Relaxed structures: RaSnF6

One point defect at a time was put into RaSnF6: F vacancy; He interstitial; Li interstitial. The perfect cell has 24 atoms. Its lattice was held, and the atoms relaxed.

RaSnF6 (R-3), relaxed in HSE06:
{"group": "R-3", "cell": {"a": 7.66, "c": 7.615}, "sites": [["F", "18f", 0.0841, 0.2316, 0.6588], ["Ra", "3a", 0, 0, 0], ["Sn", "3b", 0, 0, 0.5]]}

RaSnF6 (R-3), relaxed in r2SCAN+D3(BJ):
{"group": "R-3", "cell": {"a": 7.5, "c": 7.496}, "sites": [["F", "18f", 0.0632, 0.8313, 0.6618], ["Ra", "3a", 0, 0, 0], ["Sn", "3b", 0, 0, 0.5]]}

A neutral F vacancy in RaSnF6 (R-3), 24-atom cell, spin-polarized, relaxed in HSE06:
23
Lattice="0 0 -7.6147 3.8302 -6.6341 0 -7.6604 0 0" pbc="T T T"
F -3.616 -3.796 -7.606
F -2.629 -1.291 -7.566
F -5.281 -1.687 -7.531
Ra 0.017 -0.094 -7.497
Sn -3.82 -2.286 -6.35
F -2.359 -2.843 -5.162
F 2.347 -6.101 -5.133
F -2.539 -5.713 -5.14
Ra 0.008 -4.449 -5.129
F -5.025 -3.249 -5.127
F -4.041 -0.749 -5.129
F 0.218 -1.512 -4.857
Sn -3.842 -6.499 -3.764
F 0.185 -5.894 -2.593
F -1.479 -3.795 -2.462
F 1.286 -3.48 -2.482
Ra -3.828 -1.999 -2.537
F -1.27 -0.838 -2.473
F -6.215 -0.499 -2.468
Sn -0.001 -4.4 -1.307
F 1.462 -5.035 -0.155
F -1.191 -5.41 -0.113
F -0.205 -2.904 -0.04

A neutral F vacancy in RaSnF6 (R-3), 24-atom cell, spin-polarized, relaxed in PBEsol:
23
Lattice="0 0 -7.4958 3.7796 -6.5465 0 -7.5593 0 0" pbc="T T T"
F -2.638 -1.179 -7.475
F -5.276 -1.747 -7.442
Ra 0.017 -0.089 -7.381
Sn -3.773 -2.248 -6.249
F 2.25 -6.084 -5.071
F -2.551 -5.523 -5.084
Ra 0.005 -4.378 -5.041
F -4.914 -3.282 -5
F -2.281 -2.703 -5.036
F -4.097 -0.71 -5.03
F 0.303 -1.497 -4.838
Sn -3.8 -6.415 -3.704
F 0.289 -5.845 -2.566
F -1.514 -3.836 -2.467
F 1.23 -3.373 -2.48
Ra -3.781 -2.002 -2.502
F -1.214 -0.932 -2.402
F -6.079 -0.423 -2.4
Sn -0.01 -4.355 -1.282
F -1.141 -5.426 -0.068
F 1.5 -4.888 -0.118
F -3.477 -3.747 -0.025
F -0.31 -2.86 -0.014

A neutral F vacancy in RaSnF6 (R-3), 24-atom cell, spin-polarized, relaxed in r2SCAN:
23
Lattice="0 0 -7.5305 3.7697 -6.5294 0 -7.5394 0 0" pbc="T T T"
F -5.283 -1.798 -7.47
F -2.666 -1.135 -7.51
Ra 0.015 -0.084 -7.419
Sn -3.763 -2.231 -6.288
F 2.229 -6.12 -5.071
F -2.583 -5.471 -5.084
Ra 0.003 -4.354 -5.058
F -2.261 -2.64 -5.082
F -4.139 -0.71 -5.082
F -4.873 -3.301 -5.05
F 0.349 -1.466 -4.82
Sn -3.802 -6.378 -3.707
F 0.342 -5.827 -2.555
F -1.529 -3.878 -2.464
F 1.187 -3.324 -2.471
Ra -3.776 -2.026 -2.526
F -1.173 -0.988 -2.439
F -6.044 -0.375 -2.441
Sn -0.015 -4.35 -1.284
F -1.108 -5.462 -0.083
F 1.511 -4.832 -0.128
F -3.414 -3.727 -0.007
F -0.363 -2.868 -0.026

A neutral F vacancy in RaSnF6 (R-3), 24-atom cell, spin-polarized, relaxed in r2SCAN+D3(BJ):
23
Lattice="0 0 -7.4964 3.7498 -6.4948 0 -7.4996 0 0" pbc="T T T"
F -2.664 -1.109 -7.483
F -5.27 -1.81 -7.442
Ra 0.015 -0.082 -7.387
Sn -3.744 -2.217 -6.26
F -2.584 -5.415 -5.062
F -2.237 -2.601 -5.053
F -4.145 -0.7 -5.058
F 2.203 -6.102 -5.049
Ra 0.001 -4.326 -5.032
F -4.838 -3.299 -5.019
F 0.366 -1.453 -4.807
Sn -3.786 -6.342 -3.686
F 0.374 -5.801 -2.543
F -1.533 -3.883 -2.46
F 1.168 -3.29 -2.464
Ra -3.758 -2.026 -2.518
F -1.15 -1.016 -2.425
F -5.999 -0.357 -2.428
Sn -0.018 -4.331 -1.276
F -1.094 -5.454 -0.074
F 1.516 -4.785 -0.122
F -3.375 -3.706 -0.013
F -0.389 -2.854 -0.022

A neutral He interstitial in RaSnF6 (R-3), 24-atom cell, relaxed in HSE06:
25
Lattice="0 0 -7.6147 3.8302 -6.6341 0 -7.6604 0 0" pbc="T T T"
Ra -7.606 -0.006 -7.559
F -2.488 -1.298 -7.527
Sn -3.77 -2.263 -6.386
F -5.086 -3.315 -5.4
F -3.974 -0.723 -5.186
Ra -0.006 -4.448 -5.081
F -2.426 -2.906 -5.1
F 2.323 -5.992 -4.976
F -2.606 -5.755 -4.995
F 0.001 -1.501 -4.959
He -5.693 -1.719 -4.048
Sn 3.749 -6.565 -3.757
F -4.14 -4.955 -2.661
F 0.201 -5.953 -2.499
F 1.215 -3.426 -2.49
Ra -3.683 -2.22 -2.459
F -1.277 -0.89 -2.52
F -1.424 -3.832 -2.431
F -6.354 -0.387 -2.429
Sn 0.054 -4.424 -1.263
F 1.527 -5.048 -0.121
F -1.144 -5.375 -0.017
F -3.489 -3.767 -0.023
F -0.129 -2.898 -0.026
F -5.16 -1.623 -0.016

A neutral He interstitial in RaSnF6 (R-3), 24-atom cell, relaxed in PBEsol:
25
Lattice="0 0 -7.4958 3.7796 -6.5465 0 -7.5593 0 0" pbc="T T T"
Ra -3.739 -6.535 -7.467
F -1.112 -5.404 -7.488
F -2.527 -1.165 -7.46
Sn -3.72 -2.216 -6.275
F -4.924 -3.361 -5.226
F -4.015 -0.681 -5.065
F -2.6 -5.557 -4.959
Ra -0.004 -4.373 -4.999
F -2.316 -2.755 -4.987
F 0.082 -1.459 -4.994
F 2.229 -5.978 -4.919
He -5.655 -1.78 -3.962
Sn 3.717 -6.479 -3.719
F -4.172 -4.919 -2.55
F 0.319 -5.901 -2.475
F -1.452 -3.872 -2.45
F 1.172 -3.313 -2.456
F -1.174 -1.003 -2.473
Ra -3.647 -2.187 -2.43
F -6.172 -0.325 -2.42
Sn 0.04 -4.374 -1.237
F 1.534 -4.88 -0.045
F -3.35 -3.71 -0.041
F -0.259 -2.848 -0.005
F -5.18 -1.684 -0.016

A neutral He interstitial in RaSnF6 (R-3), 24-atom cell, relaxed in r2SCAN:
25
Lattice="0 0 -7.5305 3.7697 -6.5294 0 -7.5394 0 0" pbc="T T T"
Ra -3.727 -6.512 -7.521
F -5.195 -1.74 -7.528
F -2.567 -1.1 -7.466
Sn -3.715 -2.202 -6.296
F -4.862 -3.4 -5.256
F -4.103 -0.681 -5.104
F -2.646 -5.468 -4.992
Ra -0.007 -4.35 -5.011
F -2.294 -2.664 -5.009
F 0.136 -1.433 -5.045
F 2.191 -6.024 -4.919
He -5.661 -1.874 -3.969
Sn 3.715 -6.46 -3.757
F -4.19 -4.927 -2.576
F 0.388 -5.871 -2.459
F -1.107 -1.049 -2.512
F -6.104 -0.286 -2.506
F -1.465 -3.922 -2.441
F 1.139 -3.259 -2.422
Ra -3.641 -2.169 -2.434
Sn 0.039 -4.363 -1.23
F -1.07 -5.448 -0.01
F 1.551 -4.802 -0.047
F -3.273 -3.679 -0.01
F -0.336 -2.851 -0.013

A neutral Li interstitial in RaSnF6 (R-3), 24-atom cell, spin-polarized, relaxed in HSE06:
25
Lattice="0 0 -7.6147 3.8302 -6.6341 0 -7.6604 0 0" pbc="T T T"
Ra -3.795 -6.632 -7.597
F -5.249 -1.704 -7.484
F -3.458 -3.767 -7.373
F -2.634 -1.232 -7.351
Sn -3.863 -2.262 -6.205
F 2.153 -6.086 -5.347
Ra -0.172 -4.636 -5.292
F -2.646 -5.674 -5.25
F -5.234 -3.195 -5.095
F -2.51 -2.825 -4.911
F 0.087 -1.54 -4.909
F -4.26 -0.805 -4.944
Li -6.163 -2.009 -3.94
Sn 3.627 -6.343 -3.801
F -6.167 -0.556 -2.856
F 0.465 -5.874 -2.66
F -1.218 -3.808 -2.686
F 1.407 -3.298 -2.546
Ra -3.452 -2.19 -2.264
F -1.133 -0.927 -2.328
F -3.793 -4.9 -2.242
Sn 0.166 -4.379 -1.421
F -1.053 -5.453 -0.291
F 1.581 -4.917 -0.198
F -0.239 -2.913 -0.173

A neutral Li interstitial in RaSnF6 (R-3), 24-atom cell, spin-polarized, relaxed in PBEsol:
25
Lattice="0 0 -7.4958 3.7796 -6.5465 0 -7.5593 0 0" pbc="T T T"
Ra -7.496 -0.016 -7.482
F -5.204 -1.774 -7.411
F -3.272 -3.717 -7.312
F -2.614 -1.116 -7.287
Sn -3.767 -2.23 -6.126
F 2.049 -6.065 -5.226
F -2.665 -5.467 -5.159
Ra -0.165 -4.498 -5.172
F -5.051 -3.257 -4.976
F 0.183 -1.537 -4.965
F -4.334 -0.802 -4.861
F -2.367 -2.656 -4.812
Li -5.952 -1.884 -3.969
Sn 3.549 -6.289 -3.736
F -6.04 -0.514 -2.741
F 0.522 -5.836 -2.618
F -1.319 -3.879 -2.609
F 1.294 -3.213 -2.581
F -1.1 -1.028 -2.274
F -3.939 -4.823 -2.217
Ra -3.46 -2.154 -2.231
Sn 0.154 -4.338 -1.376
F -1.009 -5.476 -0.221
F 1.608 -4.775 -0.132
F -0.309 -2.874 -0.12

A neutral Li interstitial in RaSnF6 (R-3), 24-atom cell, spin-polarized, relaxed in r2SCAN+D3(BJ):
25
Lattice="0 0 -7.4964 3.7498 -6.4948 0 -7.4996 0 0" pbc="T T T"
Ra -7.435 -0.028 -7.479
F -5.196 -1.825 -7.382
F -3.193 -3.693 -7.27
F -2.637 -1.082 -7.313
Sn -3.729 -2.209 -6.121
F 2.01 -6.098 -5.291
Ra -0.153 -4.453 -5.18
F -2.67 -5.402 -5.128
F -4.982 -3.24 -4.948
F 0.187 -1.49 -4.927
F -4.33 -0.787 -4.881
F -2.325 -2.593 -4.819
Li -5.892 -1.838 -3.962
Sn 3.478 -6.21 -3.734
F -6.005 -0.442 -2.783
F 0.586 -5.786 -2.609
F -1.315 -3.898 -2.62
F 1.272 -3.151 -2.566
F -1.039 -1.084 -2.32
Ra -3.446 -2.146 -2.236
F -3.902 -4.798 -2.145
Sn 0.154 -4.304 -1.382
F -0.973 -5.486 -0.254
F 1.603 -4.679 -0.129
F -0.374 -2.861 -0.143
